Relaxed point defects in Ca2Ge7O16 (P-4b2)

Each is one defect in a periodic cell, named by the atoms that it adds and removes. Nearby atoms may have rearranged, and its site needn't be the most stable one. Unless it was free, the lattice is the bulk crystal's, which may come from another functional.

One interstitial Sr atom (Ca8Ge28O64Sr, charge +2), relaxed in r2SCAN:
101
Lattice="0 0 9.3027 11.3725 0 0 0 11.3725 0" pbc="T T T"
Ge 7.119 1.596 0.01
Ca 9.502 3.801 0.014
Ca 1.868 7.573 0.014
Ge 4.248 9.78 0.009
O 8.091 0.313 0.966
O 2.009 2.746 1.014
O 2.502 5.439 1.028
O 8.866 5.934 1.026
O 9.361 8.625 1.011
O 3.273 11.059 0.967
O 5.643 1.334 1.143
O 7.595 3.053 1.093
O 3.774 8.321 1.092
O 5.725 10.039 1.143
O 0.051 4.306 1.21
O 11.318 7.065 1.208
O 10.516 1.738 1.325
O 0.854 9.63 1.327
O 4.915 4.186 1.638
O 6.454 7.187 1.636
Ge 0.676 2.29 2.071
Ge 10.693 9.078 2.07
Ge 9.254 0.78 2.174
Ge 2.113 10.59 2.178
Ge 5.685 0 2.316
Ge 6.443 3.618 2.323
Ge 11.371 5.686 2.312
Ge 4.926 7.756 2.322
Ge 3.481 4.931 2.421
Ge 7.89 6.441 2.419
O 1.383 0.735 2.793
O 9.981 10.633 2.788
O 7.382 4.898 3.178
O 3.987 6.477 3.178
O 4.324 0.042 3.462
O 1.335 5.575 3.454
O 10.033 5.795 3.453
O 7.048 11.33 3.46
O 8.86 1.831 3.563
O 6.074 2.448 3.59
O 0.229 3.053 3.614
O 2.948 3.662 3.554
O 8.422 7.711 3.551
O 11.14 8.313 3.612
O 5.298 8.923 3.589
O 2.514 9.539 3.564
Sr 11.357 0.011 4.626
Ge 7.305 1.454 4.601
Ca 9.405 3.916 4.555
Ca 1.965 7.457 4.553
Ge 4.067 9.917 4.601
Ca 3.91 1.96 4.696
Ge 1.449 4.06 4.652
Ge 9.92 7.31 4.651
Ca 7.461 9.411 4.694
O 8.317 0.235 5.636
O 3.063 11.138 5.641
O 1.824 2.506 5.69
O 7.705 2.953 5.699
O 2.444 5.293 5.66
O 8.922 6.078 5.657
O 3.665 8.419 5.699
O 9.544 8.864 5.688
O 5.79 1.334 5.792
O 11.324 4.326 5.785
O 0.046 7.047 5.785
O 5.582 10.036 5.792
O 4.899 3.999 6.076
O 6.469 7.371 6.075
O 10.629 1.386 6.471
O 0.734 9.995 6.464
Ge 6.441 3.49 6.835
Ge 4.927 7.881 6.835
Ge 3.609 4.924 6.93
Ge 0 5.686 6.931
Ge 7.759 6.448 6.929
Ge 5.685 11.371 6.935
Ge 0.778 2.109 7.082
Ge 10.59 9.263 7.079
Ge 9.069 0.678 7.187
Ge 2.293 10.693 7.182
O 7.197 4.918 7.619
O 4.169 6.454 7.62
O 1.743 0.853 7.93
O 9.627 10.518 7.931
O 7.068 0.057 8.037
O 4.31 11.316 8.044
O 10.038 5.649 8.104
O 1.332 5.723 8.106
O 8.617 2.017 8.238
O 5.927 2.507 8.222
O 3.045 3.769 8.158
O 8.325 7.603 8.154
O 5.44 8.866 8.222
O 2.749 9.357 8.235
O 0.307 3.279 8.282
O 11.064 8.094 8.28
Ca 3.792 1.863 9.236
Ge 1.588 4.247 9.244
Ge 9.781 7.125 9.241
Ca 7.575 9.507 9.234

One interstitial Sr atom (Ca8Ge28O64Sr), loosely relaxed in r2SCAN:
101
Lattice="0 0 9.3027 11.3725 0 0 0 11.3725 0" pbc="T T T"
Ge 7.177 1.661 0.044
Ge 1.625 4.236 0.011
Ca 1.892 7.573 0.036
Ca 9.565 3.768 0.062
O 7.51 3.243 0.925
O 8.153 0.453 1.032
O 8.876 5.908 1.014
O 9.395 8.552 0.966
O 3.24 11.029 0.957
O 2.041 2.717 1.057
O 2.578 5.424 1.069
O 3.812 8.327 1.075
O 5.75 10.102 1.112
O 5.655 1.402 1.165
O 10.539 1.851 1.155
O 0.115 4.343 1.213
O 11.342 7.003 1.154
O 0.828 9.565 1.407
O 6.493 7.255 1.585
O 5.039 4.203 1.664
Ge 0.642 2.237 2.042
Ge 10.661 8.947 2.153
Ge 2.109 10.541 2.204
Ge 5.665 0.051 2.299
Ge 0.007 5.7 2.347
Ge 4.955 7.739 2.309
Ge 9.3 0.974 2.404
Ge 6.571 3.53 2.425
Ge 3.603 4.88 2.425
Ge 7.873 6.421 2.387
O 1.347 0.678 2.802
O 9.746 10.147 3.031
O 7.283 4.986 3.235
O 4.019 6.474 3.177
O 8.18 2.459 3.272
O 4.275 0.003 3.421
O 6.961 0.084 3.491
O 1.331 5.55 3.49
O 10.019 5.667 3.46
O 0.242 3.008 3.609
O 2.976 3.67 3.581
O 8.452 7.634 3.556
O 11.249 7.968 3.554
O 5.359 8.923 3.551
O 2.563 9.472 3.565
O 5.749 2.534 3.665
Ca 7.67 9.56 4.468
Sr 11.125 11.369 4.532
Ge 7.114 1.628 4.582
Ca 9.359 3.89 4.634
Ge 1.449 4.041 4.635
Ca 1.988 7.41 4.574
Ge 4.131 9.881 4.583
Ca 3.819 1.893 4.702
Ge 9.939 7.201 4.652
O 8.373 0.451 5.493
O 9.588 8.805 5.641
O 1.843 2.516 5.709
O 7.569 3.052 5.748
O 2.408 5.287 5.7
O 8.919 6.023 5.685
O 3.712 8.402 5.685
O 3.137 11.089 5.655
O 5.704 1.294 5.804
O 11.329 4.281 5.794
O 0.057 6.987 5.826
O 5.687 9.99 5.752
O 6.451 7.298 6.063
O 4.873 4.077 6.155
O 0.729 9.983 6.386
O 10.635 1.402 6.468
Ge 4.96 7.879 6.84
Ge 6.389 3.577 6.947
Ge 7.761 6.456 6.94
Ge 5.731 11.316 6.92
Ge 3.56 4.961 6.993
Ge 0.062 5.621 6.959
Ge 10.6 9.233 7.042
Ge 9.021 0.716 7.141
Ge 0.781 2.099 7.078
Ge 2.262 10.655 7.132
O 7.17 4.984 7.722
O 4.12 6.508 7.656
O 9.622 10.524 7.818
O 1.762 0.824 7.897
O 7.163 0.06 7.961
O 10.08 5.616 8.109
O 1.392 5.71 8.137
O 8.37 7.626 8.124
O 4.387 11.295 8.069
O 8.622 2.077 8.184
O 5.909 2.45 8.217
O 3.078 3.769 8.216
O 5.482 8.876 8.215
O 2.759 9.355 8.214
O 0.37 3.299 8.271
O 11.1 8.1 8.263
Ca 3.806 1.839 9.229
Ge 9.812 7.092 9.221
Ca 7.674 9.594 9.284
Ge 4.272 9.792 9.296
